Relaxed structures from a DFT study of S on O's site in HfZrO4 (P21)

They can include metastable forms and reference structures, such as a clean host or a free molecule. Learned potentials proposed many of the starting structures, and made any amorphous part.

A periodic cell (Hf16O63SZr16, charge +4), relaxed in r2SCAN:
96
Lattice="-0.0046 0 10.5321 10.0993 0 5.2652 -0.0023 10.1551 5.266" pbc="T T T"
O 0.022 1.311 1.212
Zr 1.106 2.724 2.533
Zr 4.436 0.108 2.975
O 2.881 3.249 3.365
O 0.267 1.271 3.824
O 0.171 6.365 3.867
O 5.507 1.4 4.061
O 0.182 3.843 4.057
O 2.947 0.72 4.372
O 2.816 5.895 4.554
O 8.063 0.616 4.657
Hf 3.903 2.569 5.14
Hf 1.211 0.013 5.422
Hf 1.164 5.107 5.422
Hf 6.335 0.023 5.573
O 2.217 3.34 5.967
O 7.222 3.26 5.972
O 2.288 8.592 6.017
O 4.858 1.27 6.525
O 4.843 6.346 6.453
O 4.846 3.816 6.679
O 2.198 0.766 7.135
O 2.119 5.906 7.147
O 7.279 0.754 7.237
O 7.193 5.781 7.166
S 2.338 9.537 7.317
Zr 1.175 2.59 7.693
Zr 6.259 7.56 7.713
Zr 6.207 2.577 7.771
Zr 0.866 7.462 7.755
Zr 3.866 0.012 8.077
Zr 8.97 0.002 8.075
Zr 3.822 5.111 8.053
Zr 8.888 5.119 8.066
O 2.803 8.46 8.419
O 7.939 3.262 8.618
O 7.927 8.313 8.562
O 2.834 3.326 8.656
O 0.111 1.296 9.002
O 0.082 6.285 9.142
O 5.172 6.373 9.12
O 5.18 1.28 9.187
O 5.219 3.835 9.317
O 0.21 8.866 9.318
O 0.168 3.787 9.352
O 5.319 8.879 9.409
O 7.927 0.733 9.844
O 7.851 5.84 9.804
O 2.773 5.952 9.787
O 2.732 0.794 9.963
Hf 8.861 7.624 10.3
Hf 0.913 0.075 10.392
Hf 8.915 2.548 10.354
Hf 3.837 2.583 10.376
Hf 3.937 7.592 10.462
Hf 6.226 0.034 10.686
Hf 1.158 5.068 10.689
Hf 6.198 5.088 10.675
O 7.25 3.286 11.237
O 2.257 8.406 11.207
O 2.177 3.286 11.304
O 7.217 8.307 11.252
O 9.906 1.27 11.679
O 9.808 6.333 11.729
O 4.839 6.369 11.742
O 4.82 1.342 11.817
O 9.841 8.881 11.784
O 9.906 3.815 11.92
O 4.829 3.858 11.901
O 4.892 8.899 12.001
O 2.143 5.787 12.435
O 7.087 0.706 12.513
O 7.138 5.715 12.47
Zr 6.225 2.671 12.971
Zr 1.185 7.613 12.958
Zr 6.277 7.609 13.026
Zr 8.825 5.007 13.34
Zr 3.83 5.087 13.336
O 8.008 8.315 13.844
O 7.93 3.204 13.917
O 2.849 8.378 13.944
O 5.205 6.365 14.391
O 0.148 8.864 14.462
O 5.197 3.851 14.583
O 5.283 8.898 14.601
O 7.84 5.834 15.087
Hf 3.989 7.591 15.564
Hf 8.893 2.542 15.656
Hf 8.893 7.621 15.652
Hf 6.208 5.054 15.967
O 7.259 8.402 16.494
O 9.904 6.363 16.984
O 9.948 8.904 17.144
O 9.859 3.847 17.203
O 4.914 8.894 17.225
Zr 8.846 10.15 18.482

A periodic cell (Hf16O63SZr16, charge +4), relaxed in r2SCAN:
96
Lattice="-0.0046 0 10.5321 10.0993 0 5.2652 -0.0023 10.1551 5.266" pbc="T T T"
Zr 0.758 2.794 2.379
S 2.629 1.375 3.035
O 2.821 2.926 3.317
O 0.131 1.353 3.877
O 0.209 6.407 3.903
O 5.262 1.297 3.99
O 0.182 3.925 4.029
O 2.703 0.829 4.523
O 2.861 5.788 4.502
O 7.948 0.685 4.582
Hf 4.006 2.632 5.308
Hf 6.278 0.038 5.524
Hf 1.187 5.144 5.454
O 7.135 3.172 5.891
O 2.242 3.345 5.953
O 2.284 8.542 6.016
O 4.883 6.295 6.415
O 4.835 1.273 6.536
O 10.002 1.307 6.466
O 4.892 3.82 6.718
O 2.159 0.756 7.141
O 7.211 5.699 7.133
O 2.219 5.919 7.133
O 7.234 0.742 7.227
Zr 1.161 2.575 7.729
Zr 6.369 7.479 7.691
Zr 1.244 7.686 7.738
Zr 6.268 2.57 7.795
Zr 4.433 9.927 8.021
Zr 8.921 0.007 8.078
Zr 3.87 5.119 8.066
Zr 8.905 5.215 8.102
O 2.842 3.317 8.647
O 8.002 3.283 8.584
O 8.021 8.226 8.573
O 2.991 8.507 8.601
O 0.14 1.279 9.08
O 5.194 1.281 9.138
O 5.22 6.348 9.115
O 0.202 6.374 9.099
O 0.172 3.822 9.277
O 5.234 3.817 9.344
O 0.225 8.928 9.32
O 5.444 8.829 9.367
O 7.869 5.849 9.822
O 2.818 5.912 9.804
O 2.788 0.786 9.89
O 7.9 0.788 9.851
Hf 3.833 2.557 10.351
Hf 8.9 2.596 10.38
Hf 3.878 7.65 10.363
Hf 8.925 7.634 10.392
Hf 1.149 5.112 10.628
Hf 6.202 5.087 10.698
Hf 1.016 10.138 10.812
O 7.202 3.269 11.236
O 2.215 8.41 11.236
O 2.095 3.234 11.31
O 7.295 8.403 11.274
O 4.829 1.238 11.708
O 4.832 6.371 11.729
O 9.803 1.288 11.765
O 9.92 6.401 11.754
O 4.796 3.805 11.94
O 9.927 3.841 11.892
O 4.873 8.912 11.928
O 9.974 8.942 11.928
O 2.123 5.722 12.443
O 7.191 5.801 12.432
O 7.034 0.61 12.54
Zr 6.189 2.561 12.987
Zr 1.196 7.605 12.983
Zr 6.258 7.653 12.996
Zr 8.919 5.126 13.297
Zr 3.91 5.187 13.264
Zr 3.848 10.154 13.35
O 7.887 3.265 13.85
O 2.871 8.324 13.894
O 7.953 8.369 13.882
O 5.243 6.373 14.363
O 5.116 3.845 14.575
O 0.173 8.904 14.56
O 5.226 8.892 14.58
O 7.908 5.827 15.068
Hf 8.854 2.553 15.54
Hf 3.876 7.589 15.619
Hf 8.945 7.607 15.594
Hf 1.075 10.128 15.815
Hf 6.241 5.056 15.903
Hf 6.254 10.141 15.893
O 7.33 8.364 16.489
O 9.672 3.935 17.042
O 9.93 6.39 16.99
O 5.014 8.745 17.11
O 9.919 8.896 17.205
Zr 8.835 10.146 18.574

A periodic cell (Hf32O127SZr32, charge +4), relaxed in r2SCAN:
192
Lattice="10.1016 -10.1551 -0.0009 -10.1016 -10.1551 0.0009 -10.097 0 -10.5312" pbc="T T T"
Hf -19.126 -10.226 -10.5
Hf -13.982 -15.274 -10.406
Hf -8.944 -15.217 -10.388
Hf -13.931 -10.188 -10.41
Hf -3.889 -10.151 -10.358
Hf -13.982 -5.097 -10.359
Hf -8.943 -5.066 -10.363
Hf -8.941 -10.149 -10.348
O -2.923 -6.967 -9.891
O -12.875 -11.973 -9.827
O -7.895 -11.963 -9.825
O -2.844 -11.95 -9.818
O -12.977 -6.91 -9.81
O -7.905 -6.847 -9.824
O -8.001 -17.109 -9.72
O -7.813 -1.62 -9.748
O -5.226 -3.861 -9.364
O -10.193 -19.029 -9.324
O -10.519 -16.388 -9.266
O -5.262 -13.965 -9.312
O -10.277 -13.928 -9.308
O -15.345 -8.948 -9.338
O -10.333 -8.871 -9.316
O -5.257 -8.897 -9.318
O -10.279 -3.776 -9.318
O -15.177 -11.576 -9.196
O -5.287 -16.533 -9.094
O -10.255 -11.401 -9.124
O -5.228 -11.427 -9.131
O -0.143 -11.395 -9.123
O -5.245 -6.37 -9.126
O -10.294 -6.325 -9.138
O -12.997 -14.624 -8.638
O -7.979 -14.62 -8.576
O -2.904 -14.529 -8.611
O -2.878 -9.451 -8.611
O -7.95 -9.436 -8.612
O -7.909 -4.282 -8.642
O -13.101 -9.546 -8.531
Zr -9.363 -17.539 -8.128
Zr -13.824 -12.841 -8.076
Zr -8.912 -12.672 -8.058
Zr -3.862 -12.665 -8.063
Zr -13.958 -7.618 -8.056
Zr -8.928 -7.603 -8.056
Zr -3.871 -7.609 -8.066
Zr -8.885 -2.51 -8.044
Zr -6.177 -15.131 -7.774
Zr -15.806 -10.409 -7.763
Zr -6.233 -5.08 -7.755
Zr -11.307 -15.118 -7.667
Zr -1.225 -10.171 -7.709
Zr -11.27 -10.15 -7.732
Zr -6.238 -10.15 -7.732
Zr -11.28 -5.055 -7.74
S -7.475 -18.94 -7.495
O -7.27 -17.401 -7.207
O -12.169 -12.062 -7.213
O -7.185 -12.029 -7.196
O -2.15 -11.986 -7.183
O -12.29 -6.907 -7.182
O -7.232 -6.88 -7.172
O -2.109 -6.913 -7.215
O -7.135 -1.673 -7.182
O -4.845 -13.941 -6.671
O -9.925 -8.865 -6.666
O -4.875 -8.882 -6.668
O 0.119 -8.836 -6.653
O -9.925 -3.787 -6.678
O -4.897 -3.821 -6.684
O -9.897 -13.917 -6.619
O -4.95 -16.471 -6.461
O -9.939 -16.414 -6.477
O -9.887 -11.387 -6.465
O -4.858 -11.416 -6.457
O 0.198 -11.411 -6.458
O -14.96 -8.88 -6.547
O -9.927 -6.328 -6.473
O -4.856 -6.346 -6.465
O -14.771 -11.503 -6.431
O -7.223 -14.567 -5.994
O -2.195 -14.492 -5.97
O -12.279 -9.445 -5.952
O -7.254 -9.413 -5.966
O 2.69 -9.342 -6.025
O -7.29 -4.268 -5.991
O -2.249 -4.293 -5.98
O -2.219 -9.416 -5.941
Hf -11.244 -12.656 -5.406
Hf -6.219 -12.694 -5.429
Hf -1.195 -12.715 -5.431
Hf -11.278 -7.612 -5.433
Hf -6.229 -7.616 -5.437
Hf -1.23 -7.606 -5.407
Hf -6.238 -2.554 -5.417
Hf -6.091 -17.674 -5.233
Hf -8.918 -15.195 -5.074
Hf -3.852 -15.213 -5.092
Hf -8.921 -10.139 -5.091
Hf -3.906 -10.148 -5.081
Hf -8.935 -5.075 -5.104
Hf -3.915 -5.077 -5.081
Hf 1.004 -10.202 -4.986
Hf -13.92 -10.143 -5.021
O -2.897 -17.057 -4.58
O -7.901 -11.97 -4.569
O -2.867 -11.962 -4.568
O 2.191 -11.922 -4.562
O -7.906 -6.866 -4.551
O -2.878 -6.869 -4.558
O 2.234 -6.854 -4.604
O -2.805 -1.759 -4.516
O -5.246 -13.965 -4.073
O -0.189 -13.954 -4.063
O -10.305 -8.882 -4.071
O -5.267 -8.876 -4.053
O -5.262 -3.799 -4.062
O -0.213 -3.805 -4.054
O -0.263 -8.881 -4.019
O 4.836 -8.873 -4.005
O -0.207 -16.498 -3.879
O -10.263 -11.423 -3.86
O 4.865 -11.41 -3.875
O -0.163 -6.348 -3.882
O -5.211 -16.475 -3.825
O -5.256 -11.419 -3.849
O -0.218 -11.428 -3.845
O -5.251 -6.339 -3.847
O -7.943 -14.508 -3.358
O -2.887 -14.524 -3.356
O 2.163 -9.431 -3.412
O -2.903 -19.576 -3.312
O 2.16 -14.524 -3.343
O -7.952 -9.451 -3.308
O -2.931 -9.456 -3.31
O -2.91 -4.373 -3.343
Zr -8.917 -12.7 -2.808
Zr -3.868 -12.683 -2.804
Zr 1.197 -12.7 -2.789
Zr -8.934 -7.601 -2.81
Zr -3.897 -7.611 -2.776
Zr 1.176 -7.605 -2.787
Zr -3.882 -2.54 -2.789
Zr -3.867 -17.756 -2.745
Zr -1.171 -15.208 -2.476
Zr -11.31 -10.178 -2.5
Zr -6.246 -10.151 -2.455
Zr -1.197 -5.077 -2.479
Zr -6.255 -15.204 -2.447
Zr 3.851 -10.157 -2.441
Zr -1.22 -10.134 -2.429
Zr -6.245 -5.08 -2.447
O -2.161 -17.047 -1.934
O -7.252 -11.958 -1.875
O -2.172 -11.97 -1.91
O 2.898 -11.998 -1.92
O -7.238 -6.908 -1.866
O -2.169 -6.913 -1.917
O 2.882 -6.903 -1.933
O -2.172 -1.854 -1.913
O -4.882 -13.965 -1.416
O 0.198 -13.97 -1.396
O -9.96 -8.913 -1.437
O -4.915 -8.886 -1.381
O 0.181 -8.871 -1.388
O 5.228 -8.889 -1.382
O -4.876 -3.815 -1.385
O 0.163 -3.814 -1.405
O -4.889 -16.505 -1.208
O 0.202 -16.515 -1.226
O -9.939 -11.459 -1.22
O -4.87 -11.431 -1.202
O 0.202 -11.417 -1.208
O 5.24 -11.42 -1.201
O -4.876 -6.356 -1.175
O 0.194 -6.335 -1.211
O -2.198 -14.5 -0.71
O 2.841 -14.502 -0.673
O -2.194 -9.397 -0.672
O 2.831 -9.415 -0.715
O 7.907 -9.441 -0.702
O -2.211 -4.365 -0.688
O 2.82 -4.303 -0.718
O -7.31 -9.394 -0.574
Hf -1.234 -17.782 -0.241
Hf -6.225 -12.718 -0.174
Hf -1.143 -12.696 -0.18
Hf 3.874 -12.684 -0.168
Hf -6.267 -7.619 -0.152
Hf -1.164 -7.588 -0.168
Hf 3.857 -7.626 -0.152
Hf -1.219 -2.579 -0.166

A periodic cell (Hf16O63SZr16, charge +4), relaxed in r2SCAN:
96
Lattice="-0.0046 0 10.5321 10.0993 0 5.2652 -0.0023 10.1551 5.266" pbc="T T T"
Zr 0.516 2.702 2.604
O 2.614 3.202 3.333
O 0.13 1.231 3.914
O 5.311 1.223 3.906
O 0.171 6.363 3.891
O 0.062 3.898 4.194
O 2.847 0.741 4.427
O 2.813 5.808 4.525
O 7.964 0.663 4.572
Hf 3.909 2.467 5.221
Hf 1.163 5.108 5.488
O 7.184 3.182 5.883
O 2.228 3.31 5.975
O 2.285 8.579 6.076
O 4.846 6.282 6.445
O 4.887 1.223 6.48
O 9.968 1.27 6.477
O 4.86 3.75 6.673
O 2.226 0.737 7.124
O 7.232 0.665 7.182
O 7.145 5.668 7.174
O 2.187 5.867 7.171
Zr 1.194 2.54 7.728
Zr 6.307 2.521 7.695
Zr 6.278 7.507 7.737
Zr 1.192 7.656 7.732
Zr 3.866 5.062 8.051
Zr 8.85 5.189 8.095
Zr 4.116 9.973 8.148
O 8.165 3.087 8.468
O 7.976 8.248 8.587
O 2.916 8.334 8.649
O 2.888 3.252 8.708
O 5.255 1.214 9.079
O 0.172 1.254 9.082
O 5.19 6.306 9.145
O 0.171 6.36 9.141
O 0.232 3.789 9.335
O 5.364 3.775 9.261
O 5.311 8.825 9.347
O 0.217 8.877 9.306
O 7.893 0.71 9.842
O 2.82 5.778 9.838
O 7.842 5.815 9.816
O 2.839 0.71 9.856
Hf 4.057 2.452 10.215
Hf 3.854 7.565 10.382
Hf 8.911 7.605 10.375
Hf 8.863 2.496 10.47
Hf 1.051 5.2 10.622
Hf 6.184 5.072 10.711
Hf 1.186 10.132 10.705
Hf 6.284 10.121 10.732
O 7.196 3.272 11.209
O 2.205 8.331 11.25
O 7.251 8.317 11.256
O 2.33 2.808 11.485
O 4.934 1.166 11.673
O 9.932 1.26 11.737
O 4.814 6.319 11.766
O 9.891 6.362 11.764
O 4.785 3.757 11.903
O 4.868 8.847 11.937
O 9.934 8.9 11.895
O 9.918 3.797 11.985
O 7.227 0.716 12.447
O 2.092 5.676 12.415
O 7.176 5.753 12.448
S 2.724 1.982 12.823
Zr 6.205 2.512 12.978
Zr 1.178 7.588 12.995
Zr 6.222 7.597 13.012
Zr 8.885 5.085 13.325
Zr 3.865 5.154 13.305
Zr 3.859 10.089 13.323
Zr 8.883 10.091 13.346
O 7.904 3.239 13.856
O 2.866 8.282 13.909
O 7.928 8.312 13.891
O 5.222 6.319 14.399
O 5.064 3.759 14.561
O 5.221 8.835 14.619
O 0.197 8.867 14.564
O 7.887 5.792 15.103
Hf 8.883 2.516 15.543
Hf 8.918 7.623 15.624
Hf 3.864 7.591 15.662
Hf 1.081 10.117 15.816
Hf 6.184 5.018 15.917
Hf 6.265 10.061 15.95
O 7.279 8.315 16.532
O 9.855 6.396 17.024
O 9.787 3.929 17.05
O 4.934 8.78 17.226
O 9.947 8.893 17.178
Zr 8.896 10.124 18.547

A periodic cell (Hf16O63SZr16, charge +4), relaxed in HSE06:
96
Lattice="-0.0046 0 10.5321 10.0993 0 5.2652 -0.0023 10.1551 5.266" pbc="T T T"
Zr 1.06 2.738 2.561
O 2.848 3.258 3.353
O 0.246 1.289 3.838
O 0.182 6.35 3.861
O 5.45 1.298 3.995
O 0.163 3.859 4.056
O 2.91 0.769 4.434
O 2.846 5.872 4.536
O 8.195 0.558 4.715
Hf 3.893 2.557 5.125
Hf 1.218 0.02 5.428
Hf 1.177 5.128 5.444
Hf 6.348 0.006 5.521
O 7.188 3.224 5.983
O 2.218 3.341 5.988
O 2.286 8.507 5.988
O 4.884 6.309 6.437
O 4.865 1.255 6.496
O 9.869 1.422 6.592
O 4.863 3.791 6.699
O 7.229 5.794 7.146
O 2.206 0.753 7.234
O 2.19 5.897 7.166
O 7.192 0.697 7.27
Zr 1.179 2.597 7.685
Zr 6.261 7.555 7.703
Zr 6.196 2.531 7.782
Zr 1.129 7.598 7.833
Zr 3.85 5.071 8.041
Zr 8.905 0.021 8.148
Zr 8.891 5.129 8.06
Zr 4.215 10.121 8.279
O 7.921 3.265 8.601
O 7.905 8.309 8.575
O 2.868 8.429 8.578
O 2.843 3.247 8.685
O 0.082 1.361 8.982
O 5.199 6.338 9.085
O 0.175 6.365 9.132
O 5.037 1.258 9.188
O 0.173 3.847 9.312
O 5.235 3.818 9.328
O 0.196 8.911 9.335
O 5.322 8.854 9.371
O 7.881 0.775 9.848
O 2.833 5.833 9.804
O 7.88 5.812 9.806
O 2.641 0.585 10.287
Hf 8.865 7.554 10.332
Hf 8.891 2.573 10.374
Hf 3.891 2.653 10.425
Hf 3.867 7.577 10.36
Hf 0.474 0.11 10.514
Hf 6.2 0.015 10.714
Hf 1.163 5.084 10.694
Hf 6.203 5.102 10.693
O 7.237 8.306 11.249
O 2.139 3.209 11.309
O 7.211 3.283 11.254
O 2.25 8.4 11.26
O 9.926 1.283 11.68
O 4.848 6.362 11.735
O 4.791 1.304 11.842
O 9.924 6.393 11.759
O 4.833 3.846 11.916
O 9.902 3.844 11.921
O 4.918 8.891 11.934
O 9.859 8.915 11.917
O 2.154 5.779 12.444
O 7.214 5.78 12.442
O 7.154 0.749 12.494
Zr 6.215 2.612 12.996
Zr 1.197 7.61 12.982
Zr 6.284 7.604 12.992
Zr 3.912 10.076 13.226
Zr 3.833 5.083 13.329
Zr 8.905 5.101 13.323
O 7.891 3.281 13.906
O 7.957 8.335 13.883
O 2.887 8.354 13.903
O 5.245 6.336 14.365
O 0.106 8.828 14.482
O 5.192 3.817 14.574
O 5.284 8.887 14.566
O 7.911 5.809 15.091
Hf 4.014 7.542 15.545
Hf 8.875 2.657 15.626
Hf 8.916 7.625 15.646
Hf 6.236 5.036 15.951
O 7.284 8.434 16.52
O 9.927 6.385 17.003
S 2.518 9.995 16.958
O 9.861 3.898 17.189
O 4.92 8.86 17.208
O 9.963 8.909 17.172
Zr 8.845 10.115 18.441

A periodic cell (Hf16O63SZr16, charge +3, net moment 1 μB), relaxed in HSE06:
96
Lattice="-0.0046 0 10.5321 10.0993 0 5.2652 -0.0023 10.1551 5.266" pbc="T T T"
O 0.055 1.313 1.217
Zr 1.123 2.9 2.44
S 1.878 0.605 2.858
O 2.872 3.298 3.392
O 0.231 1.292 3.862
O 5.22 1.278 3.922
O 0.167 6.362 3.87
O 0.151 3.874 4.042
O 2.681 0.631 4.284
O 2.841 5.858 4.53
O 7.953 0.701 4.593
Hf 3.925 2.636 5.138
Hf 1.182 5.11 5.446
Hf 6.255 0.023 5.497
O 7.205 3.231 5.939
O 2.191 3.287 5.964
O 2.245 8.476 6.003
O 4.874 6.325 6.449
O 4.824 1.275 6.473
O 4.856 3.819 6.647
O 2.194 0.739 7.114
O 7.219 5.756 7.145
O 7.259 0.757 7.196
O 2.19 5.852 7.162
Zr 1.175 2.561 7.718
Zr 6.235 2.574 7.731
Zr 6.316 7.52 7.708
Zr 1.227 7.662 7.723
Zr 4.267 9.986 8.034
Zr 3.873 0.005 8.076
Zr 3.865 5.104 8.056
Zr 8.89 5.136 8.076
O 2.865 3.275 8.605
O 7.929 3.276 8.607
O 3.012 8.28 8.577
O 7.948 8.29 8.594
O 0.156 1.254 9.065
O 5.229 1.274 9.119
O 5.237 6.343 9.119
O 0.194 6.355 9.083
O 0.188 3.804 9.29
O 5.235 3.814 9.3
O 0.178 8.878 9.342
O 5.356 8.87 9.324
O 7.96 0.755 9.826
O 2.861 5.824 9.82
O 7.877 5.82 9.812
O 2.815 0.768 9.877
Hf 3.863 2.556 10.347
Hf 8.88 2.591 10.379
Hf 3.872 7.599 10.36
Hf 8.89 7.6 10.382
Hf 1.146 5.123 10.626
Hf 6.193 5.082 10.695
Hf 1.041 10.071 10.864
O 7.218 3.264 11.249
O 2.179 3.307 11.251
O 2.184 8.331 11.251
O 7.235 8.372 11.259
O 4.809 1.226 11.749
O 4.838 6.345 11.745
O 9.926 6.372 11.745
O 9.837 1.274 11.756
O 4.854 3.797 11.932
O 9.916 3.821 11.916
O 4.861 8.903 11.941
O 9.913 8.905 11.902
O 7.218 5.804 12.432
O 7.117 0.679 12.491
O 2.106 5.713 12.468
Zr 6.215 2.559 12.998
Zr 1.185 7.564 13.012
Zr 6.219 7.614 12.99
Zr 3.861 5.089 13.317
Zr 8.917 5.09 13.301
Zr 8.903 10.123 13.315
O 7.919 3.24 13.869
O 2.836 8.376 13.892
O 7.911 8.373 13.86
O 5.22 6.352 14.371
O 5.231 3.824 14.564
O 0.146 8.863 14.552
O 5.222 8.891 14.576
O 7.911 5.816 15.054
Hf 8.921 2.541 15.604
Hf 3.873 7.602 15.615
Hf 8.916 7.589 15.599
Hf 1.091 10.089 15.791
Hf 6.233 5.073 15.923
Hf 6.264 10.145 15.91
O 7.293 8.364 16.49
O 9.91 6.382 16.992
O 9.803 3.897 17.125
O 4.988 8.809 17.159
O 9.914 8.883 17.249
Zr 8.838 10.153 18.591

A periodic cell (Hf16O63SZr16, charge +2), relaxed in HSE06:
96
Lattice="-0.0046 0 10.5321 10.0993 0 5.2652 -0.0023 10.1551 5.266" pbc="T T T"
S 2.364 0.719 1.714
Zr 1.083 2.771 2.496
O 2.826 3.337 3.385
O 0.24 1.321 3.82
O 0.172 6.339 3.83
O 5.413 1.285 3.946
O 0.147 3.866 4.058
O 2.919 0.732 4.45
O 2.842 5.86 4.527
O 8.036 0.642 4.594
Hf 3.88 2.552 5.09
Hf 1.218 0.025 5.416
Hf 1.179 5.115 5.434
Hf 6.339 0.001 5.493
O 7.208 3.231 5.949
O 2.078 8.28 5.895
O 2.209 3.293 5.987
O 4.85 6.331 6.434
O 4.873 1.254 6.457
O 9.859 1.329 6.485
O 4.863 3.794 6.671
O 7.204 5.766 7.142
O 2.217 0.747 7.229
O 7.193 0.705 7.244
O 2.174 5.803 7.189
Zr 6.21 2.541 7.741
Zr 1.187 2.569 7.717
Zr 6.264 7.543 7.683
Zr 1.235 7.655 7.705
Zr 3.861 5.066 8.04
Zr 8.889 5.117 8.044
Zr 8.935 0.05 8.092
Zr 4.253 10.072 8.234
O 7.929 3.251 8.579
O 2.957 8.317 8.596
O 7.911 8.286 8.556
O 2.87 3.224 8.675
O 0.189 1.246 9.068
O 5.03 1.261 9.145
O 5.224 6.32 9.088
O 0.192 6.384 9.096
O 0.195 3.822 9.309
O 5.261 3.809 9.317
O 0.23 8.938 9.283
O 5.353 8.822 9.382
O 7.896 0.776 9.82
O 2.868 5.804 9.811
O 7.881 5.798 9.791
Hf 8.859 7.541 10.334
Hf 8.918 2.565 10.362
Hf 3.906 2.664 10.442
Hf 3.87 7.565 10.352
O 2.652 0.848 10.604
Hf 1.157 5.125 10.668
Hf 6.213 5.094 10.696
O 7.241 3.291 11.235
O 7.241 8.308 11.25
O 2.245 8.406 11.244
O 2.19 3.403 11.304
O 9.937 1.285 11.703
O 4.867 6.349 11.736
O 9.909 6.358 11.732
O 4.945 1.307 11.775
O 4.864 3.837 11.933
O 9.922 3.825 11.928
O 4.915 8.869 11.94
O 9.826 8.898 11.91
O 7.232 5.787 12.442
O 2.166 5.863 12.43
O 7.214 0.714 12.463
Zr 6.258 2.584 12.981
Zr 1.175 7.626 12.966
Zr 6.271 7.59 13.021
Zr 3.94 10.087 13.197
Zr 3.836 5.106 13.328
Zr 8.943 5.102 13.317
O 7.943 3.255 13.866
O 7.937 8.378 13.876
O 2.817 8.466 13.911
O 5.205 6.353 14.37
O 0.082 8.804 14.481
O 5.212 3.81 14.557
O 5.225 8.89 14.576
O 7.898 5.834 15.06
Hf 8.905 2.565 15.605
Hf 3.834 7.625 15.621
Hf 8.939 7.643 15.591
Hf 0.79 10.032 15.845
Hf 6.213 5.065 15.924
Hf 6.222 10.148 15.944
O 7.263 8.374 16.485
O 9.901 6.393 16.988
O 9.951 8.915 17.148
O 9.857 3.888 17.163
O 4.9 8.873 17.206
Zr 8.886 10.135 18.506

A periodic cell (Hf16O63SZr16, charge +1, net moment 1 μB), relaxed in HSE06:
96
Lattice="-0.0046 0 10.5321 10.0993 0 5.2652 -0.0023 10.1551 5.266" pbc="T T T"
S 2.086 0.494 2.246
Zr 1.081 2.77 2.495
O 2.841 3.285 3.372
O 0.172 1.355 3.861
O 0.177 6.375 3.861
O 5.361 1.302 3.954
O 0.15 3.885 4.058
O 2.924 0.672 4.538
O 7.965 0.679 4.58
O 2.86 5.812 4.55
Hf 3.874 2.558 5.111
Hf 1.168 0.014 5.448
Hf 6.282 0.018 5.524
Hf 1.175 5.122 5.451
O 7.198 3.241 5.95
O 2.129 8.293 5.889
O 2.177 3.278 5.971
O 9.919 1.335 6.447
O 4.842 1.276 6.509
O 4.863 6.332 6.454
O 4.851 3.812 6.67
O 2.169 0.724 7.185
O 7.233 0.741 7.225
O 2.168 5.807 7.194
O 7.208 5.762 7.158
Zr 1.169 2.565 7.718
Zr 6.208 2.565 7.75
Zr 6.283 7.538 7.709
Zr 1.236 7.688 7.699
Zr 8.949 0.035 8.054
Zr 3.855 5.085 8.068
Zr 8.895 5.138 8.076
Zr 4.281 10.068 8.162
O 2.862 3.246 8.622
O 7.919 3.281 8.6
O 3.01 8.222 8.584
O 7.944 8.294 8.574
O 0.147 1.273 9.066
O 5.198 1.269 9.145
O 5.238 6.324 9.116
O 0.204 6.385 9.104
O 0.179 3.822 9.306
O 5.22 3.798 9.324
O 0.212 8.929 9.285
O 5.359 8.84 9.385
O 7.919 0.75 9.828
O 7.884 5.821 9.822
O 2.796 0.725 9.914
O 2.877 5.775 9.851
Hf 3.838 2.54 10.385
Hf 8.905 2.567 10.363
Hf 3.869 7.591 10.373
Hf 8.896 7.611 10.365
Hf 1.149 5.11 10.666
Hf 6.198 5.079 10.698
O 7.214 3.27 11.236
O 2.184 8.348 11.216
O 2.146 3.278 11.267
O 7.229 8.337 11.258
O 9.892 1.29 11.728
O 4.861 1.259 11.779
O 4.852 6.345 11.75
O 9.909 6.375 11.751
O 4.839 3.809 11.937
O 9.907 3.834 11.93
O 9.854 8.911 11.867
O 4.872 8.899 11.971
O 7.214 5.79 12.45
O 7.17 0.707 12.475
O 2.128 5.773 12.457
Zr 6.231 2.587 12.984
Zr 1.173 7.616 12.969
Zr 6.235 7.616 13.01
Zr 3.844 5.087 13.328
Zr 8.927 5.116 13.321
Zr 3.86 10.152 13.342
O 7.915 3.271 13.863
O 2.865 8.337 13.854
O 7.93 8.374 13.864
O 5.217 6.348 14.376
O 0.145 8.872 14.505
O 5.206 3.816 14.569
O 5.221 8.887 14.6
O 7.908 5.832 15.074
Hf 8.892 2.556 15.609
Hf 3.856 7.601 15.62
Hf 8.938 7.641 15.592
Hf 1.013 10.12 15.807
Hf 6.214 5.067 15.932
Hf 6.239 10.15 15.938
O 7.273 8.361 16.495
O 9.898 6.392 16.996
O 9.835 3.895 17.169
O 4.938 8.845 17.208
O 9.931 8.919 17.167
Zr 8.872 10.152 18.545
